Relaxed structures from a DFT study of these cases:
- tetrakis(dimethylamido)hafnium adsorbed on a full inhibitor layer of ethanol (bound by EtOH → C2H5O* + ½ H2; 5.4 per nm²) on bare Co(0001)
- the reaction Hf(NMe2)4 → C8H23HfN4* + H* (by C-H scission; Hf(NMe2)4 = tetrakis(dimethylamido)hafnium) at a full inhibitor layer of ethanol (bound by EtOH → C2H5O* + ½ H2; 5.4 per nm²) on bare Co(0001)
- the reaction [C2H5O]* + Hf(NMe2)4 → NMe2* + [C2H5O]Hf(NMe2)3 (Hf(NMe2)4 = tetrakis(dimethylamido)hafnium) at a full inhibitor layer of ethanol (bound by EtOH → C2H5O* + ½ H2; 5.4 per nm²) on bare Co(0001)
- tetrakis(dimethylamido)hafnium adsorbed on a full inhibitor layer of ethanol (bound by EtOH → C2H5O* + ½ H2; 5.4 per nm²), less one molecule per cell, on bare Co(0001)
- the reaction Hf(NMe2)4 → C8H23HfN4* + H* (by C-H scission; Hf(NMe2)4 = tetrakis(dimethylamido)hafnium) at a full inhibitor layer of ethanol (bound by EtOH → C2H5O* + ½ H2; 5.4 per nm²), less one molecule per cell, on bare Co(0001)
- the reaction [C2H5O]* + Hf(NMe2)4 → NMe2* + [C2H5O]Hf(NMe2)3 (Hf(NMe2)4 = tetrakis(dimethylamido)hafnium) at a full inhibitor layer of ethanol (bound by EtOH → C2H5O* + ½ H2; 5.4 per nm²), less one molecule per cell, on bare Co(0001)
- the reaction Hf(NMe2)4 → Hf(NMe2)3* + NMe2* (Hf(NMe2)4 = tetrakis(dimethylamido)hafnium) at a full inhibitor layer of ethanol (bound by EtOH → C2H5O* + ½ H2; 5.4 per nm²), less one molecule per cell, on bare Co(0001)

They can include metastable forms and reference structures, such as a clean host or a free molecule. Learned potentials proposed many of the starting structures, and made any amorphous part.

A slab (C22Co112H59HfN4O7, net moment 202.7 μB), relaxed in r2SCAN+rVV10 with the first 56 atoms held:
205
Lattice="13.0347 0 0 -6.5174 11.2884 0 0 0 30" pbc="T T F"
Co 3.724 0.537 6
Co 10.242 0.537 6
Co -0.466 1.344 6
Co 6.052 1.344 6
Co 1.862 2.15 6
Co 8.38 2.15 6
Co 4.19 2.957 6
Co 10.707 2.957 6
Co 0 3.763 6
Co 6.517 3.763 6
Co 2.328 4.569 6
Co 8.845 4.569 6
Co -1.862 5.375 6
Co 4.655 5.375 6
Co 0.465 6.182 6
Co 6.983 6.182 6
Co -3.724 6.988 6
Co 2.793 6.988 6
Co -1.397 7.794 6
Co 5.121 7.794 6
Co 0.931 8.601 6
Co 7.448 8.601 6
Co -3.259 9.407 6
Co 3.259 9.407 6
Co -0.931 10.213 6
Co 5.586 10.213 6
Co -5.121 11.02 6
Co 1.397 11.02 6
Co 5.121 0.269 8.001
Co 11.638 0.269 8.001
Co 0.931 1.075 8.001
Co 7.448 1.075 8.001
Co 3.259 1.881 8.001
Co 9.776 1.881 8.001
Co -0.931 2.688 8.001
Co 5.586 2.688 8.001
Co 1.397 3.494 8.001
Co 7.914 3.494 8.001
Co 3.724 4.3 8.001
Co 10.242 4.3 8.001
Co -0.465 5.107 8.001
Co 6.052 5.107 8.001
Co 1.862 5.913 8.001
Co 8.38 5.913 8.001
Co -2.328 6.719 8.001
Co 4.19 6.719 8.001
Co 0 7.526 8.001
Co 6.517 7.526 8.001
Co -4.19 8.332 8.001
Co 2.328 8.332 8.001
Co -1.862 9.138 8.001
Co 4.655 9.138 8.001
Co 0.466 9.945 8.001
Co 6.983 9.945 8.001
Co -3.724 10.751 8.001
Co 2.793 10.751 8.001
Co 3.714 0.553 10.026
Co -0.451 1.337 10.04
Co 10.718 2.961 10.043
Co 0.024 3.783 10.036
Co 8.851 4.569 10.046
Co 4.666 5.389 10.045
Co 0.453 6.203 10.023
Co -3.71 6.986 10.034
Co 2.818 6.992 10.045
Co 7.452 8.602 10.047
Co -3.236 9.43 10.038
Co 10.252 0.546 10.056
Co 6.062 1.374 10.055
Co 8.396 2.147 10.076
Co 1.869 2.154 10.092
Co 4.216 2.963 10.103
Co 6.513 3.779 10.088
Co 2.352 4.559 10.06
Co -1.852 5.38 10.057
Co 6.983 6.182 10.064
Co -1.397 7.805 10.092
Co 5.131 7.791 10.123
Co 0.95 8.611 10.068
Co 3.276 9.433 10.075
Co -0.913 10.216 10.071
Co 5.589 10.211 10.064
Co -5.111 11.019 10.063
Co 1.393 11.035 10.059
Co 5.077 0.296 11.913
Co -0.877 2.696 11.911
Co 1.798 5.926 11.895
Co -4.13 8.349 11.91
Co 11.639 0.256 11.996
Co 0.885 1.101 12.02
Co 7.406 1.075 12.019
Co 3.308 1.904 12.012
Co 9.813 1.933 12.019
Co 7.931 3.499 11.961
Co 10.228 4.266 12.002
Co -0.425 5.106 12.029
Co 8.402 5.908 11.968
Co -2.366 6.75 12.021
Co 0.036 7.556 12.025
Co 6.579 7.589 12.046
Co 2.376 8.329 11.982
Co 6.957 9.913 12.024
Co -3.681 10.754 12.038
Co 2.723 10.754 12.021
Co 1.402 3.513 12.076
Co 3.72 4.301 12.085
Co 5.995 5.099 12.083
Co 4.134 6.708 12.102
Co 4.684 9.112 12.067
Co -1.859 9.156 12.083
Co 0.474 9.947 12.069
Co 5.695 2.689 12.152
H 4.568 5.341 13.136
O 10.252 0.517 13.4
O -1.867 5.377 13.382
O 7.107 6.198 13.391
O -5.129 11.037 13.39
O 2.776 3.139 13.456
O 3.639 8.152 13.497
O -0.469 8.827 13.472
H 7.605 1.359 13.796
C 6.934 2.286 13.86
H 7.651 3.107 14.065
H 4.57 0.925 14.173
H -1.182 3.208 14.609
H 1.789 6.621 14.611
H 5.959 0.011 14.788
C 10.575 0.336 14.771
H 10.113 3.335 14.811
C -1.884 5.212 14.791
C 7.364 6.085 14.778
C 3.189 8.231 14.843
C -5.193 11.038 14.808
C 2.766 3.204 14.877
H -2.536 8 14.921
C -0.49 8.628 14.88
H 2.451 9.039 14.907
H 4.498 10.626 14.888
C 5.336 0.897 14.978
H 11.346 1.068 15.041
N 6.122 2.11 15.034
H 0.735 2.579 15.002
H 0.942 4.331 14.974
H 7.818 5.103 14.963
H -4.62 8.983 14.996
H 6.67 9.248 14.971
H 0.505 0.41 15.115
C -1.966 3.747 15.143
H 8.103 6.848 15.056
H -0.071 7.642 15.097
H 2.26 0.174 15.195
H 3.424 4.024 15.183
H -0.973 5.662 15.205
H -2.744 5.76 15.193
H -2.318 9.72 15.226
H 3.191 2.281 15.276
H 3.336 6.135 15.305
C 2.585 6.924 15.299
H 5.59 7.167 15.263
H 0.169 9.371 15.344
C -5.415 9.643 15.343
C 1.355 3.399 15.368
H 5.419 5.411 15.371
C -1.897 8.731 15.422
H 2.055 11.09 15.379
H 4.037 8.507 15.485
H 8.956 1.508 15.564
C 6.092 6.249 15.57
C 9.364 0.502 15.658
H 4.784 0.736 15.92
H -1.843 3.584 16.217
H 2.167 7.023 16.305
H -5.428 9.644 16.437
H 1.3 3.413 16.458
H -1.915 8.539 16.5
H 8.827 3.337 16.594
H 6.302 6.293 16.64
H 9.627 0.333 16.706
H 8.974 5.047 16.998
H -0.556 10.65 17.04
Hf 6.19 2.539 17.089
C 8.674 4.067 17.397
H 2.822 4.239 17.538
H 4.473 4.847 17.55
H 1.058 10.238 17.63
N 7.302 4.054 17.846
H 2.47 1.742 17.888
N 4.323 2.768 17.862
C 0.14 10.802 17.863
C 3.804 4.113 18.011
N 6.933 0.917 18.08
H 9.377 3.809 18.206
H 3.886 0.778 18.349
C 3.437 1.772 18.416
H 7.307 6.009 18.654
H -0.299 10.34 18.761
C 7.087 4.969 18.941
H 8.781 0.551 19.05
H 3.692 4.39 19.072
C 7.822 1.066 19.22
H 6.056 4.925 19.293
H 8.033 2.116 19.421
H 3.22 1.965 19.478
H 7.744 4.731 19.793
H 7.381 0.629 20.128

A slab (C14Co112H35O7, net moment 202.5 μB), relaxed in r2SCAN+rVV10 with the first 56 atoms held:
168
Lattice="13.0347 0 0 -6.5174 11.2884 0 0 0 25" pbc="T T F"
Co 3.724 0.537 6
Co 10.242 0.537 6
Co -0.466 1.344 6
Co 6.052 1.344 6
Co 1.862 2.15 6
Co 8.38 2.15 6
Co 4.19 2.957 6
Co 10.707 2.957 6
Co 0 3.763 6
Co 6.517 3.763 6
Co 2.328 4.569 6
Co 8.845 4.569 6
Co -1.862 5.375 6
Co 4.655 5.375 6
Co 0.465 6.182 6
Co 6.983 6.182 6
Co -3.724 6.988 6
Co 2.793 6.988 6
Co -1.397 7.794 6
Co 5.121 7.794 6
Co 0.931 8.601 6
Co 7.448 8.601 6
Co -3.259 9.407 6
Co 3.259 9.407 6
Co -0.931 10.213 6
Co 5.586 10.213 6
Co -5.121 11.02 6
Co 1.397 11.02 6
Co 5.121 0.269 8.001
Co 11.638 0.269 8.001
Co 0.931 1.075 8.001
Co 7.448 1.075 8.001
Co 3.259 1.881 8.001
Co 9.776 1.881 8.001
Co -0.931 2.688 8.001
Co 5.586 2.688 8.001
Co 1.397 3.494 8.001
Co 7.914 3.494 8.001
Co 3.724 4.3 8.001
Co 10.242 4.3 8.001
Co -0.465 5.107 8.001
Co 6.052 5.107 8.001
Co 1.862 5.913 8.001
Co 8.38 5.913 8.001
Co -2.328 6.719 8.001
Co 4.19 6.719 8.001
Co 0 7.526 8.001
Co 6.517 7.526 8.001
Co -4.19 8.332 8.001
Co 2.328 8.332 8.001
Co -1.862 9.138 8.001
Co 4.655 9.138 8.001
Co 0.466 9.945 8.001
Co 6.983 9.945 8.001
Co -3.724 10.751 8.001
Co 2.793 10.751 8.001
Co 3.716 0.558 10.041
Co -0.449 1.341 10.048
Co 6.063 1.359 10.01
Co 6.533 3.792 10.038
Co 0.455 6.208 10.032
Co -3.706 6.991 10.039
Co 2.817 6.992 10.04
Co -3.231 9.436 10.044
Co 1.411 11.022 10.044
Co 10.258 0.556 10.063
Co 1.869 2.157 10.111
Co 8.402 2.153 10.051
Co 4.2 2.968 10.082
Co 10.72 2.966 10.063
Co 0.028 3.782 10.05
Co 2.346 4.564 10.074
Co 8.869 4.582 10.056
Co -1.847 5.38 10.062
Co 4.67 5.387 10.054
Co 6.991 6.19 10.06
Co -1.391 7.81 10.1
Co 5.14 7.794 10.111
Co 0.952 8.614 10.08
Co 7.458 8.605 10.051
Co 3.286 9.432 10.075
Co -0.914 10.221 10.076
Co 5.592 10.221 10.063
Co -5.105 11.024 10.06
Co 5.109 0.326 11.93
Co 7.409 1.079 11.945
Co -0.884 2.697 11.931
Co 5.644 2.701 11.944
Co 7.931 3.475 11.938
Co 1.817 5.923 11.909
Co -4.129 8.351 11.917
Co 11.642 0.261 12.011
Co 0.888 1.106 12.028
Co 9.763 1.938 12.048
Co 10.221 4.264 12.037
Co -0.416 5.111 12.038
Co 8.399 5.91 11.981
Co -2.359 6.759 12.018
Co 0.046 7.56 12.048
Co 2.382 8.334 11.989
Co 6.961 9.913 12.011
Co 2.717 10.752 12.022
Co 3.307 1.909 12.054
Co 1.399 3.506 12.119
Co 3.742 4.322 12.078
Co 6.019 5.068 12.052
Co 4.147 6.694 12.059
Co 6.571 7.578 12.052
Co 4.689 9.117 12.061
Co -1.85 9.164 12.089
Co 0.472 9.973 12.08
Co -3.662 10.762 12.051
O 10.241 0.528 13.38
O -1.866 5.406 13.377
O 7.035 6.146 13.39
O -5.139 11.021 13.381
O 2.841 3.2 13.469
O 3.697 8.086 13.463
O -0.447 8.881 13.474
H 1.731 6.724 14.659
C 10.299 0.534 14.801
H 7.923 4.964 14.806
C -1.837 5.44 14.799
C 7.385 5.92 14.751
C 3.31 8.169 14.83
C -5.32 11.008 14.793
C 2.983 3.095 14.886
C -0.444 9.013 14.895
H 2.643 9.033 14.945
H 6.633 9.153 14.864
H 8.215 0.08 15.048
H 0.318 0.333 15.024
H -1.132 3.425 14.955
H -4.651 8.983 15.031
H -2.282 10.118 14.999
H 11.027 1.294 15.105
H 8.577 1.801 15.056
H 3.392 2.104 15.113
H 10.148 3.59 15.082
H -0.903 5.927 15.106
H 3.288 6.044 15.138
H -2.673 6.058 15.144
H 8.071 6.716 15.062
H -2.476 8.367 15.131
H 4.157 10.846 15.131
H 0.936 2.562 15.24
H 3.72 3.836 15.209
H 0.187 9.869 15.157
H 2.073 0.192 15.254
H 1.256 4.298 15.315
H 5.492 5.087 15.298
C 2.623 6.898 15.271
H 0.014 8.114 15.322
C -5.507 9.6 15.308
C 8.938 0.825 15.39
C -1.934 4.043 15.364
H 4.208 8.36 15.433
C -1.845 9.209 15.422
C 1.655 3.314 15.57
C 6.155 5.891 15.624
H 5.616 6.836 15.55
H 2.325 6.961 16.322
H 7.428 9.6 16.397
H 8.976 0.811 16.482
H -1.851 4.056 16.454
H -1.838 9.287 16.512
H 1.765 3.245 16.655
H 6.428 5.723 16.668

A slab (C14Co112H36NO6, net moment 202.2 μB), relaxed in r2SCAN+rVV10 with the first 56 atoms held:
169
Lattice="13.0347 0 0 -6.5174 11.2884 0 0 0 30" pbc="T T F"
Co 3.724 0.537 6
Co 10.242 0.537 6
Co -0.466 1.344 6
Co 6.052 1.344 6
Co 1.862 2.15 6
Co 8.38 2.15 6
Co 4.19 2.957 6
Co 10.707 2.957 6
Co 0 3.763 6
Co 6.517 3.763 6
Co 2.328 4.569 6
Co 8.845 4.569 6
Co -1.862 5.375 6
Co 4.655 5.375 6
Co 0.465 6.182 6
Co 6.983 6.182 6
Co -3.724 6.988 6
Co 2.793 6.988 6
Co -1.397 7.794 6
Co 5.121 7.794 6
Co 0.931 8.601 6
Co 7.448 8.601 6
Co -3.259 9.407 6
Co 3.259 9.407 6
Co -0.931 10.213 6
Co 5.586 10.213 6
Co -5.121 11.02 6
Co 1.397 11.02 6
Co 5.121 0.269 8.001
Co 11.638 0.269 8.001
Co 0.931 1.075 8.001
Co 7.448 1.075 8.001
Co 3.259 1.881 8.001
Co 9.776 1.881 8.001
Co -0.931 2.688 8.001
Co 5.586 2.688 8.001
Co 1.397 3.494 8.001
Co 7.914 3.494 8.001
Co 3.724 4.3 8.001
Co 10.242 4.3 8.001
Co -0.465 5.107 8.001
Co 6.052 5.107 8.001
Co 1.862 5.913 8.001
Co 8.38 5.913 8.001
Co -2.328 6.719 8.001
Co 4.19 6.719 8.001
Co 0 7.526 8.001
Co 6.517 7.526 8.001
Co -4.19 8.332 8.001
Co 2.328 8.332 8.001
Co -1.862 9.138 8.001
Co 4.655 9.138 8.001
Co 0.466 9.945 8.001
Co 6.983 9.945 8.001
Co -3.724 10.751 8.001
Co 2.793 10.751 8.001
Co 3.714 0.553 10.049
Co 6.06 1.344 10.014
Co 8.393 2.164 10.045
Co 0.024 3.782 10.042
Co 4.666 5.389 10.046
Co -3.712 6.975 10.04
Co -3.259 9.42 10.041
Co -0.928 10.214 10.02
Co 1.419 11.023 10.036
Co 10.251 0.547 10.068
Co -0.451 1.332 10.053
Co 1.866 2.149 10.107
Co 4.191 2.97 10.071
Co 10.721 2.959 10.055
Co 6.533 3.78 10.058
Co 2.34 4.576 10.069
Co 8.864 4.579 10.105
Co -1.849 5.373 10.061
Co 0.454 6.204 10.07
Co 6.986 6.193 10.101
Co 2.813 7.025 10.07
Co -1.379 7.796 10.057
Co 5.131 7.795 10.057
Co 0.942 8.593 10.103
Co 7.443 8.607 10.052
Co 3.255 9.413 10.074
Co 5.59 10.219 10.064
Co -5.105 11.027 10.071
Co 5.111 0.274 11.948
Co 7.431 1.105 11.935
Co 5.614 2.642 11.923
Co -0.876 2.69 11.927
Co 1.873 5.922 11.913
Co -4.167 8.305 11.932
Co -1.866 9.147 11.938
Co 0.429 10.019 11.938
Co 11.649 0.266 12.016
Co 9.766 1.946 12.037
Co 10.261 4.26 12.038
Co -0.412 5.097 12.031
Co 6.047 5.053 12.05
Co 4.179 6.672 12.037
Co -2.327 6.776 12.011
Co 6.563 7.572 12.043
Co 4.63 9.151 11.983
Co 6.986 9.938 12.001
Co 2.75 10.728 12.022
Co 0.903 1.099 12.054
Co 3.307 1.902 12.063
Co 1.406 3.489 12.07
Co 7.934 3.492 12.06
Co 3.754 4.317 12.063
Co 8.344 5.942 12.06
Co 0.023 7.554 12.108
Co 2.285 8.339 12.12
Co -3.656 10.748 12.05
O 10.236 0.542 13.381
O -1.881 5.421 13.395
O 5.096 7.827 13.406
O -5.097 10.973 13.403
O 2.818 3.235 13.46
O 7.467 4.81 13.452
N 1.133 7.932 13.741
H 1.948 5.976 14.038
H 0.403 9.911 14.084
C 1.468 6.794 14.597
C 0.691 9.004 14.634
C -2.221 5.715 14.748
C 4.786 8.25 14.731
H 3.754 8.626 14.726
C 10.287 0.633 14.799
H -3.259 6.069 14.76
H 7.732 8.656 14.759
H -3.624 9.199 14.831
C -5.064 10.801 14.815
H 8.717 2.086 14.913
H 6.379 2.774 14.862
C 2.787 3.204 14.885
H 5.364 4.218 14.92
C 7.457 4.637 14.864
H 0.906 2.155 14.975
H 0.784 3.907 15.02
H 5.445 9.089 14.986
H 8.165 0.424 15.1
H 11.099 1.323 15.063
H 0.577 6.382 15.091
H -1.593 6.547 15.086
H 2.152 0.249 15.229
H 3.43 2.383 15.224
H 10.481 3.642 15.188
H 8.405 4.182 15.161
H -0.187 8.696 15.223
C -4.634 9.402 15.2
H 4.021 10.933 15.198
H -6.066 11.024 15.205
C 6.292 3.778 15.289
H 3.218 4.142 15.258
H 7.408 5.63 15.323
H 1.491 9.286 15.336
C 8.968 1.119 15.353
C 1.369 3.058 15.376
H 4.373 6.253 15.398
H 2.176 7.093 15.384
C -2.056 4.503 15.638
C 4.937 7.127 15.729
H -1.007 4.248 15.777
H 5.982 6.842 15.845
H -4.644 9.291 16.288
H 9.019 1.223 16.441
H 6.242 3.698 16.378
H 1.333 3.027 16.469
H -2.499 4.692 16.62
H 4.556 7.439 16.705
